Relaxed structures: I41/amd TiO2(112) on R-3m SrCN2(01-12)

3 cells of TiO2(112) on 4 of SrCN2(01-12), with [11-1] along [01-1-1]; the film is strained by +1.4% and −1.6% in the plane and +0.3% along its normal. The learned potential PET-MAD placed the film on the substrate, for up to three pairs of terminations. DFT then relaxed up to 6 Å on each side of the interface, with the rest of the substrate held and the rest of the film rigid, and the same atoms of each slab alone.

The interface (24 C, 48 N, 96 O, 24 Sr and 48 Ti atoms), relaxed in r2SCAN+rVV10:
240
Lattice="0 5.533 0 -15.8087 0 0 0 0 50.4" pbc="T T F"
N -15.807 2.302 7.189
N -11.855 2.302 7.189
N -7.903 2.302 7.189
N -3.95 2.302 7.189
C -15.806 1.136 7.542
C -11.854 1.136 7.542
C -7.902 1.136 7.542
C -3.95 1.136 7.542
Sr -13.829 3.843 7.586
Sr -9.877 3.843 7.586
Sr -5.925 3.843 7.586
Sr -1.973 3.843 7.586
N -15.805 5.491 7.925
N -11.853 5.491 7.925
N -7.901 5.491 7.925
N -3.949 5.491 7.925
N -13.834 3.756 10.15
N -9.881 3.756 10.15
N -5.929 3.756 10.15
N -1.977 3.756 10.15
C -13.834 2.625 10.625
C -9.882 2.625 10.625
C -5.929 2.625 10.625
C -1.977 2.625 10.625
Sr -11.856 5.396 10.586
Sr -7.904 5.396 10.586
Sr -3.952 5.396 10.586
Sr 0.001 5.396 10.586
N -13.833 1.496 11.105
N -9.881 1.496 11.105
N -5.929 1.496 11.105
N -1.977 1.496 11.105
N -11.857 5.188 13.219
N -7.904 5.188 13.219
N -3.952 5.188 13.219
N 0 5.188 13.219
Sr -13.833 1.298 13.727
Sr -9.88 1.298 13.727
Sr -5.928 1.298 13.727
Sr -1.976 1.298 13.727
C -11.857 4.065 13.727
C -7.904 4.065 13.727
C -3.952 4.065 13.727
C 0 4.065 13.727
N -11.857 2.942 14.235
N -7.904 2.942 14.235
N -3.952 2.942 14.235
N 0 2.942 14.235
N -13.833 1.066 16.337
N -9.88 1.066 16.337
N -5.928 1.066 16.337
N -1.976 1.066 16.337
Sr -11.857 2.71 16.845
Sr -7.904 2.71 16.845
Sr -3.952 2.71 16.845
Sr 0 2.71 16.845
C -13.833 5.476 16.845
C -9.88 5.476 16.845
C -5.928 5.476 16.845
C -1.976 5.476 16.845
N -13.833 4.354 17.354
N -9.88 4.354 17.354
N -5.928 4.354 17.354
N -1.976 4.354 17.354
N -7.902 2.475 19.398
N -3.885 2.466 19.417
N -11.88 2.567 19.449
N -0.04 2.446 19.488
C -7.831 1.346 19.879
C -11.918 1.415 19.881
C -3.945 1.366 19.957
Sr -5.908 4.048 19.962
Sr -13.86 4.157 19.968
Sr -9.857 4.186 20.009
Sr -1.993 4.179 19.958
C -0.032 1.386 20.108
N -7.764 0.23 20.395
N -11.951 0.284 20.363
N -3.995 0.265 20.51
N -0.028 0.312 20.722
N -9.699 2.746 22.333
N -5.772 2.866 22.346
N -14.104 3.479 22.439
N -2.229 4.01 22.505
C -9.8 3.919 22.707
Sr -11.692 1.298 22.827
Sr -7.839 1.128 22.9
N -9.911 5.116 22.912
Sr -3.858 0.581 23.089
C -5.806 3.789 23.128
Sr -15.758 5.273 23.233
C -14.217 2.655 23.33
C -2.754 3.351 23.383
N -5.828 4.772 23.91
N -14.289 1.779 24.202
N -3.315 2.703 24.274
O -12.506 0.065 24.811
O -1.883 0.42 24.795
O -7.342 2.828 24.815
O -11.676 2.762 24.984
O -8.126 0.123 25.224
O -0.862 3.267 25.186
Ti -2.152 2.109 25.835
Ti -6.8 4.536 25.756
Ti -12.969 1.697 25.858
Ti -11.742 4.382 25.921
Ti -7.775 1.75 26.175
Ti -1.307 4.789 26.201
O -6.342 0.815 26.744
O -13.043 3.58 26.864
O -2.525 3.759 26.956
O -11.938 0.742 27.078
O -1.242 1.008 27.103
O -7.643 3.532 27.138
O -10.273 4.428 27.125
O -3.818 1.649 27.179
O -14.438 1.668 27.198
O -9.339 1.689 27.204
O -5.128 4.341 27.162
O -15.559 4.54 27.226
Ti -5.075 0.501 28.17
Ti -10.5 0.567 28.237
Ti -3.962 3.263 28.208
Ti -14.372 3.352 28.233
Ti -15.616 0.657 28.317
Ti -9.14 3.366 28.299
O -10.479 2.326 29.215
O -5.221 2.294 29.171
O -15.683 2.393 29.223
O -14.321 5.114 29.211
O -9.14 5.082 29.211
O -3.82 5.084 29.177
O -6.484 0.253 29.574
O -13.079 3.031 29.595
O -2.556 3.019 29.629
O -11.703 0.24 29.686
O -1.14 0.262 29.674
O -7.876 3.001 29.7
Ti -11.762 1.999 30.585
Ti -6.492 1.999 30.585
Ti -1.223 1.999 30.585
Ti -13.067 4.765 30.586
Ti -7.797 4.765 30.586
Ti -2.528 4.765 30.586
O -13.082 0.976 31.553
O -7.812 0.976 31.553
O -2.543 0.976 31.553
O -11.747 3.741 31.555
O -6.478 3.741 31.555
O -1.208 3.741 31.555
O -15.716 1.691 31.958
O -10.446 1.691 31.958
O -5.177 1.691 31.958
O -14.384 4.459 31.957
O -9.114 4.459 31.957
O -3.845 4.459 31.957
Ti -14.397 0.669 32.926
Ti -9.127 0.669 32.926
Ti -3.858 0.669 32.926
Ti -15.702 3.435 32.927
Ti -10.432 3.435 32.927
Ti -5.163 3.435 32.927
O -14.382 2.412 33.895
O -9.113 2.412 33.895
O -3.843 2.412 33.895
O -15.717 5.179 33.894
O -10.447 5.179 33.894
O -5.178 5.179 33.894
O -13.081 0.361 34.299
O -7.811 0.361 34.299
O -2.542 0.361 34.299
O -11.749 3.129 34.298
O -6.479 3.129 34.298
O -1.21 3.129 34.298
Ti -13.067 2.105 35.268
Ti -7.797 2.105 35.268
Ti -2.528 2.105 35.268
Ti -11.762 4.872 35.267
Ti -6.492 4.872 35.267
Ti -1.223 4.872 35.267
O -11.747 1.081 36.236
O -6.478 1.081 36.236
O -1.208 1.081 36.236
O -13.082 3.849 36.234
O -7.812 3.849 36.234
O -2.543 3.849 36.234
O -14.384 1.799 36.639
O -9.114 1.799 36.639
O -3.845 1.799 36.639
O -15.716 4.564 36.64
O -10.446 4.564 36.64
O -5.177 4.564 36.64
Ti -15.702 0.775 37.608
Ti -10.432 0.775 37.608
Ti -5.163 0.775 37.608
Ti -14.397 3.542 37.607
Ti -9.127 3.542 37.607
Ti -3.858 3.542 37.607
O -15.737 2.499 38.565
O -10.467 2.499 38.565
O -5.197 2.499 38.565
O -14.36 5.265 38.567
O -9.091 5.265 38.567
O -3.821 5.265 38.567
O -11.733 0.425 38.966
O -6.464 0.425 38.966
O -1.194 0.425 38.966
O -13.094 3.193 38.966
O -7.824 3.193 38.966
O -2.555 3.193 38.966
Ti -11.846 2.176 39.928
Ti -6.576 2.176 39.928
Ti -1.307 2.176 39.928
Ti -12.984 4.942 39.926
Ti -7.714 4.942 39.926
Ti -2.445 4.942 39.926
O -13.103 1.096 40.932
O -7.833 1.096 40.932
O -2.564 1.096 40.932
O -11.723 3.861 40.933
O -6.453 3.861 40.933
O -1.184 3.861 40.933
O -15.798 1.744 41.24
O -10.528 1.744 41.24
O -5.259 1.744 41.24
O -14.294 4.51 41.245
O -9.025 4.51 41.245
O -3.755 4.51 41.245
Ti -14.616 0.873 42.225
Ti -9.346 0.873 42.225
Ti -4.077 0.873 42.225
Ti -15.483 3.639 42.224
Ti -10.214 3.639 42.224
Ti -4.944 3.639 42.224
O -14.45 2.393 43.203
O -9.181 2.393 43.203
O -3.911 2.393 43.203
O -15.651 5.16 43.199
O -10.382 5.16 43.199
O -5.112 5.16 43.199

The strained slab of I41/amd TiO2(112) alone (96 O and 48 Ti atoms), relaxed in r2SCAN+rVV10:
144
Lattice="0 5.533 0 -15.8087 0 0 0 0 32" pbc="T T F"
O -13.016 0.343 6.892
O -7.746 0.343 6.892
O -2.477 0.343 6.892
O -11.838 3.109 6.891
O -6.569 3.109 6.891
O -1.3 3.109 6.891
Ti -12.876 1.867 7.858
Ti -7.606 1.867 7.858
Ti -2.336 1.867 7.858
Ti -11.978 4.634 7.858
Ti -6.709 4.634 7.858
Ti -1.439 4.634 7.858
O -11.701 1.012 8.867
O -6.432 1.012 8.867
O -1.162 1.012 8.867
O -13.152 3.779 8.867
O -7.883 3.779 8.867
O -2.613 3.779 8.867
O -14.391 1.663 9.14
O -9.122 1.663 9.14
O -3.852 1.663 9.14
O -15.732 4.429 9.14
O -10.463 4.429 9.14
O -5.193 4.43 9.14
Ti -15.648 0.565 10.164
Ti -10.378 0.565 10.164
Ti -5.108 0.566 10.163
Ti -14.476 3.332 10.163
Ti -9.206 3.332 10.163
Ti -3.937 3.333 10.163
O -15.734 2.324 11.129
O -10.464 2.324 11.129
O -5.195 2.325 11.129
O -14.389 5.091 11.129
O -9.12 5.091 11.129
O -3.85 5.091 11.129
O -11.742 0.252 11.525
O -6.472 0.252 11.525
O -1.203 0.252 11.525
O -13.112 3.019 11.525
O -7.843 3.019 11.525
O -2.573 3.019 11.525
Ti -11.774 1.983 12.488
Ti -6.505 1.983 12.488
Ti -1.235 1.983 12.488
Ti -13.08 4.748 12.489
Ti -7.81 4.748 12.489
Ti -2.54 4.748 12.489
O -13.095 0.96 13.456
O -7.825 0.96 13.456
O -2.555 0.96 13.456
O -11.76 3.725 13.457
O -6.49 3.725 13.457
O -1.221 3.725 13.457
O -15.728 1.675 13.861
O -10.459 1.675 13.861
O -5.189 1.675 13.861
O -14.396 4.443 13.86
O -9.127 4.443 13.86
O -3.857 4.443 13.86
Ti -14.409 0.653 14.829
Ti -9.14 0.653 14.829
Ti -3.87 0.653 14.829
Ti -15.714 3.418 14.83
Ti -10.445 3.418 14.83
Ti -5.175 3.418 14.83
O -14.395 2.395 15.798
O -9.125 2.395 15.798
O -3.856 2.395 15.798
O -15.729 5.163 15.797
O -10.46 5.163 15.797
O -5.19 5.163 15.797
O -13.093 0.345 16.202
O -7.824 0.345 16.202
O -2.554 0.345 16.202
O -11.761 3.113 16.201
O -6.492 3.113 16.201
O -1.222 3.113 16.201
Ti -13.08 2.088 17.171
Ti -7.81 2.088 17.171
Ti -2.54 2.088 17.171
Ti -11.774 4.856 17.17
Ti -6.505 4.856 17.17
Ti -1.235 4.856 17.17
O -11.76 1.065 18.139
O -6.49 1.065 18.139
O -1.221 1.065 18.139
O -13.095 3.833 18.137
O -7.825 3.833 18.137
O -2.555 3.833 18.137
O -14.396 1.783 18.541
O -9.127 1.783 18.541
O -3.857 1.783 18.541
O -15.728 4.548 18.543
O -10.459 4.548 18.543
O -5.189 4.548 18.543
Ti -15.714 0.758 19.511
Ti -10.445 0.758 19.511
Ti -5.175 0.758 19.511
Ti -14.409 3.526 19.51
Ti -9.14 3.526 19.51
Ti -3.87 3.526 19.51
O -15.749 2.482 20.468
O -10.48 2.482 20.468
O -5.21 2.482 20.468
O -14.373 5.249 20.47
O -9.103 5.249 20.47
O -3.834 5.249 20.47
O -11.746 0.409 20.869
O -6.476 0.409 20.869
O -1.207 0.409 20.869
O -13.107 3.176 20.869
O -7.837 3.176 20.869
O -2.567 3.176 20.869
Ti -11.858 2.16 21.83
Ti -6.589 2.16 21.83
Ti -1.319 2.16 21.83
Ti -12.996 4.926 21.829
Ti -7.727 4.926 21.829
Ti -2.457 4.926 21.829
O -13.116 1.08 22.834
O -7.846 1.08 22.834
O -2.576 1.08 22.834
O -11.735 3.845 22.836
O -6.466 3.845 22.836
O -1.196 3.845 22.836
O -10.541 1.728 23.143
O -5.271 1.728 23.143
O -0.002 1.728 23.143
O -14.307 4.494 23.148
O -9.037 4.494 23.148
O -3.768 4.494 23.148
Ti -14.628 0.857 24.128
Ti -9.359 0.857 24.128
Ti -4.089 0.857 24.128
Ti -15.496 3.623 24.127
Ti -10.226 3.623 24.127
Ti -4.957 3.623 24.127
O -14.463 2.377 25.106
O -9.193 2.377 25.106
O -3.923 2.377 25.106
O -15.664 5.144 25.102
O -10.394 5.144 25.102
O -5.125 5.144 25.102
